Relaxed structures from a DFT study of Ge on Mo's site in free-standing monolayer 2H-MoSe2

They can include metastable forms and reference structures, such as a clean host or a free molecule. Learned potentials proposed many of the starting structures, and made any amorphous part.

A slab (GeMo35Se72, charge +1, net moment 3 μB), relaxed in r2SCAN+rVV10:
108
Lattice="19.822 0 0 -9.911 17.1663 0 0 0 19" pbc="T T F"
Se 6.616 1.908 7.84
Se 9.911 1.908 7.837
Se 13.206 1.907 7.842
Se -1.664 4.825 7.813
Se 1.663 4.826 7.812
Se 4.962 4.773 7.839
Se 8.261 4.767 7.841
Se 11.561 4.767 7.842
Se 14.859 4.772 7.841
Se -3.31 7.639 7.839
Se -0.001 7.645 7.844
Se 3.309 7.639 7.838
Se 6.61 7.626 7.836
Se 9.911 7.625 7.841
Se 13.212 7.625 7.837
Se -4.949 10.478 7.839
Se -1.65 10.49 7.837
Se 1.648 10.49 7.837
Se 4.948 10.478 7.839
Se 8.257 10.479 7.84
Se 11.565 10.479 7.84
Se -6.563 13.31 7.814
Se -3.289 13.341 7.845
Se -0.001 13.346 7.837
Se 3.288 13.341 7.846
Se 6.561 13.31 7.814
Se -4.899 16.191 7.813
Se -1.639 16.21 7.84
Se 1.639 16.21 7.84
Se 4.898 16.191 7.815
Se 3.305 1.906 7.856
Se 16.517 1.906 7.857
Se -0.001 1.999 7.88
Se 9.91 13.347 7.856
Se -8.179 16.163 7.881
Se 8.177 16.163 7.88
Mo 9.91 0.004 9.5
Mo 4.971 2.868 9.499
Mo 8.264 2.858 9.499
Mo 11.557 2.858 9.5
Mo 14.851 2.868 9.501
Mo -1.697 2.981 9.501
Mo 1.697 2.98 9.499
Mo -3.306 5.736 9.5
Mo 0 5.734 9.499
Mo 3.305 5.737 9.498
Mo 6.609 5.725 9.498
Mo 9.911 5.72 9.499
Mo 13.213 5.725 9.5
Mo -1.656 8.591 9.499
Mo 1.656 8.591 9.499
Mo 4.96 8.578 9.498
Mo 8.255 8.577 9.499
Mo 11.566 8.576 9.499
Mo 14.861 8.578 9.499
Mo -6.594 11.432 9.5
Mo -3.298 11.433 9.499
Mo -0.001 11.442 9.499
Mo 3.297 11.433 9.499
Mo 6.593 11.432 9.5
Mo 9.91 11.424 9.5
Mo -8.177 14.203 9.501
Mo 8.176 14.203 9.501
Mo -4.944 14.296 9.5
Mo -1.642 14.302 9.5
Mo 1.641 14.302 9.5
Mo 4.943 14.296 9.501
Mo -6.48 17.142 9.5
Mo 6.479 17.142 9.501
Mo -3.289 17.157 9.499
Mo 3.288 17.157 9.501
Ge 9.91 17.165 9.498
Se 3.306 1.907 11.143
Se 16.517 1.906 11.145
Se 0.001 1.999 11.12
Se 9.91 13.346 11.145
Se -8.179 16.164 11.12
Se 8.179 16.164 11.12
Se 6.616 1.908 11.158
Se 9.91 1.908 11.162
Se 13.205 1.908 11.16
Se -1.663 4.826 11.186
Se 1.664 4.826 11.185
Se 4.962 4.773 11.158
Se 8.261 4.768 11.156
Se 11.56 4.768 11.157
Se 14.859 4.773 11.159
Se -3.31 7.639 11.16
Se 0 7.645 11.154
Se 3.309 7.639 11.159
Se 6.61 7.626 11.161
Se 9.91 7.624 11.157
Se 13.212 7.626 11.162
Se -4.949 10.477 11.16
Se -1.649 10.49 11.162
Se 1.648 10.49 11.162
Se 4.948 10.477 11.16
Se 8.256 10.478 11.159
Se 11.565 10.479 11.159
Se -6.562 13.31 11.187
Se -3.289 13.34 11.154
Se -0.001 13.346 11.162
Se 3.288 13.34 11.155
Se 6.561 13.309 11.187
Se -4.899 16.191 11.186
Se -1.64 16.21 11.16
Se 1.638 16.21 11.161
Se 4.898 16.19 11.188

A slab (GeMo35Se72, charge +1, net moment 1 μB), relaxed in r2SCAN+rVV10:
108
Lattice="19.822 0 0 -9.911 17.1663 0 0 0 19" pbc="T T F"
Se -8.031 16.146 7.628
Se 7.994 16.117 7.635
Se 9.91 13.27 7.74
Se 8.242 10.445 7.84
Se 11.58 10.449 7.842
Se -6.565 13.3 7.8
Se 6.547 13.28 7.796
Se -4.864 16.203 7.817
Se 4.851 16.189 7.82
Se 6.617 1.924 7.893
Se 9.918 1.913 7.894
Se 13.23 1.926 7.906
Se 3.283 1.97 7.927
Se 1.634 4.789 7.946
Se 4.952 4.78 7.915
Se 8.262 4.767 7.899
Se 11.572 4.764 7.904
Se 14.881 4.764 7.923
Se -3.296 7.619 7.916
Se -0.001 7.621 7.934
Se 3.295 7.623 7.909
Se 6.601 7.612 7.886
Se 9.914 7.608 7.876
Se 13.225 7.61 7.888
Se -4.94 10.468 7.868
Se -1.647 10.477 7.892
Se 1.64 10.475 7.891
Se 4.932 10.458 7.864
Se -3.281 13.334 7.865
Se -0.004 13.341 7.879
Se 3.27 13.327 7.864
Se -1.632 16.214 7.882
Se 1.632 16.215 7.885
Se 16.579 1.94 7.975
Se -1.626 4.769 7.957
Se 0.009 1.836 8.187
Ge 9.893 16.589 9.058
Mo 8.247 14.215 9.387
Mo 11.555 14.244 9.388
Mo 9.911 0.004 9.549
Mo 4.958 8.581 9.549
Mo 8.261 8.571 9.528
Mo 11.564 8.571 9.529
Mo 14.86 8.585 9.55
Mo -6.604 11.437 9.501
Mo -3.306 11.439 9.534
Mo -0.003 11.445 9.549
Mo 3.3 11.432 9.533
Mo 6.594 11.423 9.499
Mo 9.909 11.421 9.467
Mo -4.952 14.305 9.491
Mo -1.648 14.302 9.536
Mo 1.642 14.298 9.536
Mo 4.94 14.292 9.493
Mo 6.47 17.112 9.488
Mo -6.493 17.155 9.466
Mo -3.287 17.163 9.535
Mo 3.291 17.159 9.541
Mo 4.975 2.871 9.567
Mo 8.27 2.86 9.556
Mo 11.565 2.856 9.561
Mo 14.87 2.866 9.59
Mo -3.305 5.731 9.595
Mo -0.001 5.741 9.626
Mo 3.308 5.741 9.589
Mo 6.612 5.724 9.561
Mo 9.915 5.72 9.553
Mo 13.221 5.721 9.566
Mo -1.656 8.594 9.574
Mo 1.656 8.591 9.572
Mo -1.639 2.984 9.724
Mo 1.693 2.971 9.671
Se 8.245 16.248 10.97
Se -8.308 16.322 10.959
Se -6.653 13.378 11.122
Se 6.637 13.352 11.126
Se 9.908 13.359 11.083
Se 16.512 1.845 11.238
Se 3.338 1.874 11.215
Se 6.625 1.897 11.212
Se 9.914 1.904 11.218
Se 13.207 1.893 11.222
Se 4.976 4.774 11.231
Se 8.268 4.769 11.215
Se 11.56 4.768 11.217
Se 14.855 4.773 11.244
Se 6.621 7.639 11.207
Se 9.913 7.636 11.198
Se 13.204 7.64 11.21
Se -3.323 7.662 11.23
Se 0.001 7.677 11.248
Se 3.321 7.658 11.231
Se -4.974 10.508 11.19
Se -1.662 10.511 11.214
Se 1.656 10.508 11.212
Se 4.967 10.498 11.19
Se 8.268 10.498 11.156
Se 11.552 10.501 11.157
Se 3.31 13.343 11.178
Se -3.322 13.354 11.176
Se -0.005 13.354 11.203
Se -4.938 16.188 11.178
Se -1.65 16.206 11.201
Se 1.644 16.203 11.202
Se 4.912 16.163 11.194
Se -1.679 4.888 11.33
Se 1.684 4.859 11.313
Se 0.01 2.114 11.372

A slab (GeMo35Se72, charge +1, net moment 1 μB), relaxed in HSE06:
108
Lattice="19.6876 0 0 -9.8438 17.05 0 0 0 19" pbc="T T F"
Se 6.575 1.897 7.849
Se 9.845 1.898 7.845
Se 13.114 1.896 7.848
Se 4.93 4.746 7.849
Se 8.207 4.738 7.849
Se 11.483 4.738 7.849
Se 14.759 4.744 7.849
Se -1.651 4.796 7.818
Se 1.655 4.801 7.817
Se -3.286 7.591 7.846
Se 3.287 7.593 7.845
Se 6.566 7.577 7.845
Se 9.845 7.576 7.849
Se 13.123 7.577 7.844
Se -4.914 10.409 7.846
Se -1.638 10.421 7.844
Se 1.637 10.422 7.844
Se 4.913 10.409 7.846
Se 8.198 10.409 7.847
Se 11.488 10.41 7.85
Se -6.515 13.222 7.818
Se 6.515 13.22 7.82
Se 0 13.257 7.844
Se -4.859 16.083 7.817
Se -1.625 16.1 7.846
Se 1.627 16.1 7.846
Se 4.862 16.083 7.82
Se 3.287 1.898 7.867
Se 16.402 1.9 7.865
Se 0.004 1.989 7.89
Se 0 7.594 7.853
Se -3.267 13.253 7.854
Se 3.266 13.252 7.852
Se 9.846 13.255 7.865
Se -8.119 16.059 7.89
Se 8.122 16.056 7.89
Ge 0.002 0.002 9.499
Mo 9.844 0.005 9.5
Mo 8.211 2.842 9.5
Mo 11.48 2.841 9.5
Mo 14.747 2.849 9.5
Mo 4.94 2.853 9.5
Mo -1.689 2.969 9.5
Mo 1.687 2.974 9.5
Mo -3.28 5.703 9.5
Mo 0.002 5.695 9.5
Mo 3.283 5.706 9.5
Mo 6.566 5.689 9.5
Mo 9.845 5.684 9.5
Mo 13.124 5.69 9.5
Mo -1.645 8.535 9.5
Mo 1.646 8.536 9.5
Mo 4.926 8.523 9.5
Mo 8.2 8.521 9.5
Mo 11.49 8.52 9.5
Mo 14.761 8.523 9.5
Mo 9.841 11.346 9.5
Mo -6.545 11.359 9.5
Mo -3.275 11.357 9.5
Mo -0.001 11.366 9.5
Mo 3.274 11.359 9.5
Mo 6.546 11.354 9.5
Mo -8.117 14.103 9.5
Mo 8.117 14.108 9.5
Mo -4.911 14.204 9.5
Mo -1.629 14.207 9.5
Mo 1.63 14.206 9.5
Mo 4.908 14.201 9.5
Mo -6.425 17.024 9.5
Mo -3.261 17.041 9.5
Mo 3.262 17.042 9.5
Mo 6.433 17.026 9.5
Se 3.287 1.898 11.133
Se 16.402 1.9 11.135
Se 0.004 1.99 11.11
Se 0 7.595 11.146
Se -3.267 13.253 11.147
Se 3.266 13.252 11.148
Se 9.846 13.254 11.136
Se -8.119 16.059 11.109
Se 8.122 16.056 11.109
Se 6.575 1.897 11.151
Se 9.845 1.898 11.155
Se 13.114 1.896 11.153
Se 4.93 4.746 11.151
Se 8.207 4.738 11.151
Se 11.483 4.738 11.151
Se 14.759 4.744 11.15
Se -1.651 4.797 11.182
Se 1.655 4.801 11.182
Se -3.286 7.591 11.154
Se 3.287 7.593 11.154
Se 6.566 7.577 11.155
Se 9.845 7.576 11.151
Se 13.123 7.577 11.156
Se -4.913 10.409 11.154
Se -1.638 10.421 11.156
Se 1.637 10.422 11.155
Se 4.913 10.409 11.154
Se 8.198 10.409 11.153
Se 11.488 10.41 11.151
Se -6.515 13.222 11.182
Se 6.516 13.22 11.18
Se 0 13.257 11.156
Se -4.859 16.083 11.183
Se -1.625 16.1 11.154
Se 1.627 16.1 11.154
Se 4.862 16.083 11.18

A slab (GeMo35Se72, charge +1, net moment 3 μB), relaxed in HSE06:
108
Lattice="19.6876 0 0 -9.8438 17.05 0 0 0 19" pbc="T T F"
Se 6.573 1.897 7.848
Se 9.844 1.897 7.845
Se 13.114 1.897 7.848
Se 4.929 4.745 7.848
Se 8.206 4.738 7.849
Se 11.482 4.738 7.849
Se 14.759 4.744 7.848
Se -1.653 4.796 7.818
Se 1.653 4.796 7.818
Se -3.287 7.59 7.846
Se 3.287 7.59 7.846
Se 6.565 7.577 7.845
Se 9.844 7.575 7.849
Se 13.123 7.577 7.844
Se -4.914 10.409 7.846
Se -1.637 10.421 7.844
Se 1.638 10.422 7.845
Se 4.914 10.409 7.846
Se 8.2 10.409 7.848
Se 11.488 10.409 7.848
Se -6.517 13.221 7.819
Se 6.517 13.221 7.819
Se 0 13.258 7.845
Se -4.864 16.084 7.819
Se -1.627 16.102 7.847
Se 1.627 16.102 7.847
Se 4.864 16.083 7.818
Se 3.287 1.898 7.864
Se 16.401 1.898 7.864
Se 0 1.989 7.889
Se 0 7.594 7.853
Se -3.267 13.253 7.853
Se 3.267 13.253 7.853
Se 9.844 13.255 7.864
Se -8.121 16.055 7.889
Se 8.121 16.055 7.888
Ge -0.001 0.001 9.499
Mo 9.844 0.005 9.5
Mo 8.21 2.841 9.5
Mo 11.479 2.841 9.5
Mo 4.941 2.853 9.5
Mo 14.747 2.853 9.5
Mo -1.688 2.968 9.5
Mo 1.688 2.968 9.5
Mo -3.282 5.702 9.5
Mo 0 5.695 9.5
Mo 3.282 5.702 9.5
Mo 6.565 5.689 9.5
Mo 9.844 5.683 9.5
Mo 13.123 5.689 9.5
Mo -1.645 8.535 9.5
Mo 1.645 8.535 9.5
Mo 4.927 8.523 9.5
Mo 8.199 8.52 9.5
Mo 11.489 8.52 9.5
Mo 14.761 8.523 9.5
Mo 9.844 11.345 9.5
Mo -6.547 11.357 9.5
Mo -3.275 11.358 9.5
Mo 0 11.367 9.5
Mo 3.275 11.359 9.5
Mo 6.547 11.357 9.5
Mo -8.118 14.104 9.5
Mo 8.118 14.104 9.5
Mo -4.912 14.203 9.5
Mo -1.63 14.207 9.5
Mo 1.63 14.207 9.5
Mo 4.912 14.203 9.5
Mo -6.43 17.029 9.5
Mo -3.265 17.042 9.5
Mo 3.265 17.042 9.5
Mo 6.43 17.028 9.5
Se 3.287 1.898 11.136
Se 16.401 1.898 11.136
Se 0 1.99 11.112
Se 0 7.594 11.147
Se -3.267 13.253 11.147
Se 3.267 13.253 11.147
Se 9.844 13.254 11.136
Se -8.121 16.056 11.111
Se 8.121 16.055 11.111
Se 6.574 1.897 11.152
Se 9.844 1.897 11.155
Se 13.114 1.897 11.152
Se 4.929 4.745 11.152
Se 8.206 4.738 11.151
Se 11.482 4.738 11.151
Se 14.759 4.745 11.152
Se -1.653 4.797 11.182
Se 1.653 4.796 11.181
Se -3.287 7.591 11.153
Se 3.287 7.59 11.153
Se 6.565 7.577 11.155
Se 9.844 7.575 11.151
Se 13.123 7.577 11.155
Se -4.914 10.409 11.153
Se -1.637 10.421 11.155
Se 1.638 10.421 11.155
Se 4.914 10.409 11.153
Se 8.2 10.409 11.152
Se 11.488 10.409 11.152
Se -6.517 13.221 11.182
Se 6.517 13.221 11.181
Se 0 13.258 11.155
Se -4.864 16.084 11.182
Se -1.627 16.101 11.154
Se 1.627 16.101 11.154
Se 4.864 16.083 11.182

A slab (GeMo35Se72, charge +1, net moment 1 μB), relaxed in HSE06:
108
Lattice="19.6876 0 0 -9.8438 17.05 0 0 0 19" pbc="T T F"
Se -7.977 16.032 7.646
Se 7.942 16.004 7.666
Se -6.521 13.21 7.816
Se 6.5 13.19 7.815
Se 9.843 13.179 7.762
Se -4.831 16.094 7.829
Se 4.817 16.079 7.839
Se 6.577 1.912 7.906
Se 9.854 1.901 7.911
Se 13.142 1.914 7.928
Se 3.27 1.959 7.934
Se 8.208 4.737 7.914
Se 11.495 4.732 7.922
Se 14.78 4.734 7.941
Se 4.92 4.752 7.928
Se -3.275 7.57 7.933
Se -0.002 7.572 7.95
Se 3.273 7.574 7.924
Se 6.556 7.562 7.901
Se 9.848 7.556 7.893
Se 13.136 7.559 7.905
Se -4.907 10.398 7.884
Se -1.636 10.408 7.908
Se 1.628 10.405 7.907
Se 4.897 10.388 7.881
Se 8.185 10.375 7.856
Se 11.502 10.377 7.858
Se -3.26 13.246 7.882
Se 3.248 13.237 7.883
Se -0.004 13.252 7.895
Se -1.62 16.105 7.897
Se 1.621 16.105 7.904
Se 16.462 1.926 7.998
Se -1.617 4.74 7.969
Se 1.625 4.764 7.954
Se 0.009 1.841 8.186
Ge 9.83 16.508 9.079
Mo 8.188 14.108 9.403
Mo 11.478 14.142 9.401
Mo 8.205 8.513 9.537
Mo 11.487 8.513 9.539
Mo 6.547 11.345 9.509
Mo 9.843 11.341 9.477
Mo -6.558 11.36 9.51
Mo -3.284 11.362 9.544
Mo 3.277 11.355 9.543
Mo -4.921 14.211 9.5
Mo -1.638 14.207 9.545
Mo 1.63 14.202 9.547
Mo 4.905 14.197 9.507
Mo -6.448 17.04 9.47
Mo -3.265 17.047 9.541
Mo 6.421 16.992 9.504
Mo 9.843 0.005 9.559
Mo 8.216 2.841 9.563
Mo 11.487 2.837 9.572
Mo 4.946 2.855 9.571
Mo 14.767 2.854 9.604
Mo -3.282 5.695 9.606
Mo -0.003 5.704 9.632
Mo 3.284 5.704 9.596
Mo 6.568 5.687 9.568
Mo 9.849 5.682 9.562
Mo 13.132 5.684 9.577
Mo -1.645 8.537 9.583
Mo 1.644 8.535 9.58
Mo 4.925 8.523 9.557
Mo 14.759 8.529 9.56
Mo -0.004 11.369 9.559
Mo 3.269 17.04 9.554
Mo -1.627 2.976 9.733
Mo 1.692 2.956 9.666
Se 8.185 16.125 10.978
Se -8.254 16.208 10.966
Se -6.607 13.287 11.127
Se 6.589 13.257 11.133
Se 9.843 13.263 11.087
Se 16.397 1.831 11.24
Se 3.321 1.863 11.209
Se 6.582 1.885 11.211
Se 9.846 1.892 11.221
Se 13.117 1.881 11.227
Se 4.943 4.743 11.23
Se 8.212 4.738 11.216
Se 11.481 4.737 11.221
Se 14.754 4.746 11.25
Se -3.3 7.614 11.234
Se 0.002 7.626 11.249
Se 3.299 7.607 11.232
Se 6.576 7.587 11.208
Se 9.845 7.585 11.199
Se 13.115 7.591 11.213
Se -4.94 10.439 11.193
Se -1.651 10.442 11.216
Se 1.643 10.437 11.215
Se 4.932 10.426 11.193
Se 8.211 10.425 11.159
Se 11.474 10.429 11.159
Se -3.302 13.266 11.177
Se -0.006 13.264 11.206
Se 3.285 13.252 11.182
Se -4.907 16.082 11.179
Se -1.641 16.097 11.202
Se 1.63 16.093 11.206
Se 4.875 16.052 11.203
Se 1.672 4.823 11.312
Se -1.667 4.862 11.335
Se 0.011 2.097 11.354

A slab (GeMo35Se72, charge +1, net moment 1 μB), relaxed in HSE06:
108
Lattice="19.6876 0 0 -9.8438 17.05 0 0 0 19" pbc="T T F"
Se 6.574 1.895 7.847
Se 9.843 1.897 7.845
Se 13.113 1.896 7.849
Se 4.929 4.743 7.849
Se 8.205 4.737 7.849
Se 11.481 4.738 7.849
Se 14.758 4.745 7.849
Se -1.654 4.8 7.817
Se 1.651 4.796 7.818
Se -3.287 7.592 7.845
Se 3.287 7.59 7.846
Se 6.565 7.576 7.844
Se 9.843 7.575 7.849
Se 13.122 7.577 7.845
Se -4.912 10.408 7.846
Se -1.636 10.421 7.844
Se 1.639 10.421 7.844
Se 4.914 10.408 7.846
Se 8.2 10.41 7.849
Se 11.49 10.408 7.848
Se -6.515 13.219 7.82
Se 6.516 13.222 7.818
Se 0.001 13.257 7.844
Se -4.862 16.082 7.82
Se -1.626 16.1 7.846
Se 1.626 16.1 7.846
Se 4.86 16.082 7.817
Se 3.286 1.899 7.865
Se 16.401 1.898 7.867
Se -0.004 1.989 7.891
Se 0.001 7.594 7.853
Se -3.265 13.252 7.852
Se 3.268 13.253 7.853
Se 9.842 13.254 7.865
Se -8.122 16.055 7.891
Se 8.12 16.058 7.891
Ge -0.002 0.002 9.5
Mo 9.844 0.004 9.5
Mo 4.941 2.849 9.5
Mo 8.208 2.841 9.5
Mo 11.478 2.841 9.5
Mo 14.748 2.852 9.5
Mo -1.687 2.975 9.5
Mo 1.69 2.969 9.5
Mo -3.283 5.705 9.5
Mo -0.001 5.694 9.5
Mo 3.28 5.702 9.5
Mo 6.565 5.689 9.5
Mo 9.843 5.683 9.5
Mo 13.122 5.689 9.5
Mo -1.645 8.535 9.5
Mo 1.646 8.535 9.5
Mo 4.927 8.522 9.5
Mo 8.199 8.52 9.5
Mo 11.488 8.521 9.5
Mo 14.762 8.523 9.5
Mo 9.847 11.346 9.5
Mo -6.546 11.354 9.5
Mo -3.273 11.358 9.5
Mo 0.001 11.366 9.5
Mo 3.276 11.357 9.5
Mo 6.546 11.358 9.5
Mo -8.116 14.107 9.5
Mo 8.118 14.102 9.5
Mo -4.908 14.2 9.5
Mo -1.629 14.206 9.5
Mo 1.63 14.207 9.5
Mo 4.912 14.204 9.5
Mo -6.432 17.025 9.5
Mo -3.262 17.041 9.5
Mo 3.262 17.04 9.5
Mo 6.425 17.024 9.5
Se 3.286 1.9 11.135
Se 16.401 1.898 11.133
Se -0.004 1.99 11.111
Se 0.001 7.594 11.146
Se -3.265 13.252 11.148
Se 3.267 13.253 11.147
Se 9.842 13.254 11.136
Se -8.121 16.056 11.109
Se 8.12 16.059 11.109
Se 6.575 1.895 11.153
Se 9.843 1.897 11.155
Se 13.113 1.896 11.151
Se 4.929 4.743 11.15
Se 8.205 4.737 11.151
Se 11.481 4.738 11.151
Se 14.758 4.746 11.151
Se -1.654 4.801 11.183
Se 1.651 4.796 11.182
Se -3.287 7.592 11.154
Se 3.287 7.59 11.153
Se 6.565 7.576 11.156
Se 9.843 7.575 11.151
Se 13.122 7.577 11.155
Se -4.912 10.408 11.153
Se -1.636 10.421 11.155
Se 1.639 10.421 11.155
Se 4.914 10.408 11.154
Se 8.2 10.409 11.151
Se 11.49 10.408 11.153
Se -6.514 13.219 11.18
Se 6.516 13.222 11.182
Se 0.001 13.256 11.155
Se -4.862 16.082 11.18
Se -1.626 16.1 11.154
Se 1.625 16.1 11.154
Se 4.86 16.082 11.183

A slab (GeMo35Se72, net moment 2 μB), relaxed in HSE06:
108
Lattice="19.6876 0 0 -9.8438 17.05 0 0 0 19" pbc="T T F"
Se 9.848 1.896 7.848
Se 13.118 1.891 7.85
Se 8.21 4.74 7.849
Se -1.644 4.79 7.818
Se 1.662 4.792 7.832
Se -3.284 7.587 7.849
Se 3.284 7.596 7.842
Se 6.566 7.58 7.848
Se 13.125 7.577 7.847
Se -4.915 10.411 7.849
Se -1.641 10.419 7.844
Se 1.631 10.418 7.845
Se 4.905 10.405 7.846
Se 8.197 10.415 7.849
Se -6.516 13.23 7.817
Se 3.253 13.245 7.85
Se 6.497 13.209 7.821
Se -0.005 13.253 7.845
Se -4.863 16.093 7.832
Se -1.623 16.096 7.842
Se 1.62 16.095 7.846
Se 4.845 16.072 7.821
Se 3.311 1.912 7.858
Se 6.583 1.895 7.853
Se 16.413 1.886 7.873
Se 0.021 1.97 7.899
Se 11.487 4.737 7.851
Se 14.765 4.738 7.852
Se 4.933 4.753 7.853
Se 0.001 7.591 7.854
Se 9.846 7.579 7.851
Se 11.486 10.418 7.852
Se -3.269 13.255 7.854
Se 9.841 13.271 7.873
Se 8.083 16.033 7.887
Se -8.127 16.082 7.899
Ge 0.006 0.006 9.499
Mo 3.403 0.014 9.5
Mo 9.843 -0.002 9.5
Mo 8.217 2.847 9.5
Mo 11.485 2.84 9.5
Mo 14.753 2.843 9.5
Mo 1.713 2.94 9.5
Mo 4.944 2.854 9.5
Mo -1.669 2.966 9.5
Mo -3.275 5.697 9.5
Mo 0 5.696 9.5
Mo 3.287 5.723 9.5
Mo 6.574 5.692 9.5
Mo 9.848 5.686 9.5
Mo 13.128 5.688 9.5
Mo -1.644 8.534 9.5
Mo 1.645 8.535 9.5
Mo 4.92 8.524 9.5
Mo 8.202 8.526 9.5
Mo 11.49 8.525 9.5
Mo 14.763 8.523 9.5
Mo 6.535 11.348 9.5
Mo -6.547 11.364 9.5
Mo -3.274 11.359 9.5
Mo -0.006 11.363 9.5
Mo 3.266 11.355 9.5
Mo 9.839 11.355 9.5
Mo -8.108 14.122 9.5
Mo 8.09 14.104 9.5
Mo -4.91 14.201 9.5
Mo -1.63 14.207 9.5
Mo 1.623 14.201 9.5
Mo 4.889 14.189 9.5
Mo -3.245 17.034 9.5
Mo 3.251 17.036 9.5
Mo 6.416 17.005 9.5
Se 3.311 1.912 11.143
Se 6.583 1.895 11.147
Se 16.413 1.887 11.128
Se 0.021 1.97 11.1
Se 11.487 4.737 11.149
Se 14.765 4.738 11.149
Se 4.933 4.753 11.147
Se 0.001 7.591 11.147
Se 9.846 7.579 11.149
Se 11.486 10.418 11.149
Se -3.269 13.255 11.147
Se 9.841 13.271 11.127
Se 8.083 16.033 11.113
Se -8.127 16.083 11.1
Se 9.848 1.896 11.152
Se 13.118 1.892 11.151
Se 8.21 4.74 11.151
Se -1.644 4.79 11.183
Se 1.662 4.791 11.169
Se -3.284 7.587 11.152
Se 3.284 7.596 11.158
Se 6.566 7.58 11.152
Se 13.125 7.578 11.154
Se -4.915 10.412 11.152
Se -1.641 10.419 11.156
Se 1.631 10.418 11.155
Se 4.905 10.405 11.155
Se 8.197 10.415 11.151
Se -6.516 13.23 11.183
Se 3.253 13.245 11.151
Se 6.497 13.209 11.18
Se -0.005 13.253 11.155
Se -4.863 16.093 11.168
Se -1.623 16.096 11.158
Se 1.62 16.095 11.155
Se 4.845 16.072 11.18

A slab (GeMo35Se72, net moment 2 μB), relaxed in HSE06:
108
Lattice="19.6876 0 0 -9.8438 17.05 0 0 0 19" pbc="T T F"
Se 0.034 2.121 7.666
Se 8.023 15.959 7.666
Se 13.082 1.899 7.834
Se 16.344 1.93 7.758
Se -1.667 4.81 7.792
Se 1.672 4.827 7.805
Se 14.74 4.77 7.834
Se 6.5 13.188 7.805
Se 4.844 16.088 7.792
Se 3.305 1.837 7.933
Se 6.564 1.882 7.901
Se 9.824 1.894 7.873
Se 4.932 4.727 7.886
Se 8.198 4.734 7.886
Se 11.467 4.746 7.865
Se -3.292 7.607 7.853
Se -0.003 7.609 7.854
Se 3.291 7.595 7.868
Se 6.566 7.575 7.881
Se 9.842 7.582 7.886
Se 13.115 7.594 7.873
Se -4.918 10.427 7.892
Se -1.645 10.432 7.875
Se 1.634 10.423 7.865
Se 4.912 10.401 7.869
Se 8.215 10.414 7.886
Se 11.495 10.424 7.901
Se 3.252 13.247 7.854
Se -6.536 13.267 7.931
Se -3.281 13.26 7.912
Se -0.013 13.257 7.875
Se 9.904 13.269 7.933
Se -4.914 16.076 7.931
Se -1.645 16.095 7.892
Se 1.609 16.097 7.853
Se -8.256 16.133 8.158
Ge 19.249 0.252 9.139
Mo 16.317 0.029 9.395
Mo 17.976 2.904 9.395
Mo 9.846 0 9.526
Mo 8.203 2.84 9.539
Mo 11.473 2.846 9.508
Mo 14.742 2.855 9.457
Mo 1.679 2.972 9.458
Mo -3.287 5.703 9.484
Mo -0.002 5.695 9.478
Mo 3.28 5.705 9.517
Mo 6.561 5.688 9.535
Mo 9.84 5.685 9.53
Mo 13.115 5.691 9.508
Mo -4.921 8.522 9.526
Mo -1.646 8.531 9.513
Mo 1.641 8.533 9.515
Mo 4.922 8.524 9.528
Mo 8.198 8.523 9.535
Mo 11.485 8.525 9.539
Mo -3.27 11.357 9.547
Mo 0.003 11.364 9.527
Mo 3.274 11.361 9.515
Mo 6.543 11.356 9.517
Mo 8.109 14.109 9.458
Mo -1.627 14.203 9.547
Mo 1.632 14.209 9.513
Mo 4.91 14.203 9.478
Mo 3.261 17.044 9.484
Mo 4.935 2.844 9.551
Mo -6.542 11.351 9.563
Mo 9.848 11.353 9.551
Mo -4.893 14.191 9.596
Mo -3.258 17.039 9.563
Mo -8.111 14.137 9.66
Mo -6.455 17.005 9.66
Se 0.038 1.865 10.962
Se 8.246 16.084 10.963
Se 13.132 1.896 11.132
Se 16.402 1.896 11.07
Se -1.65 4.716 11.113
Se 14.767 4.728 11.132
Se -0.007 7.571 11.149
Se 3.283 13.27 11.149
Se 4.935 16.12 11.113
Se 3.254 1.933 11.186
Se 6.574 1.9 11.202
Se 9.855 1.897 11.177
Se 8.204 4.74 11.185
Se 11.489 4.733 11.167
Se 1.626 4.78 11.164
Se 4.916 4.751 11.184
Se -3.277 7.565 11.163
Se 3.276 7.588 11.174
Se 6.559 7.58 11.186
Se 9.841 7.574 11.185
Se 13.128 7.566 11.177
Se -4.901 10.39 11.199
Se -1.626 10.405 11.183
Se 1.643 10.418 11.174
Se 4.911 10.418 11.174
Se 8.187 10.417 11.184
Se 11.485 10.406 11.202
Se -3.237 13.235 11.216
Se 0.02 13.254 11.183
Se 6.517 13.251 11.164
Se 9.796 13.265 11.187
Se -1.605 16.098 11.199
Se 1.654 16.105 11.163
Se -6.487 13.188 11.276
Se -8.032 16.004 11.334
Se -4.821 16.073 11.276
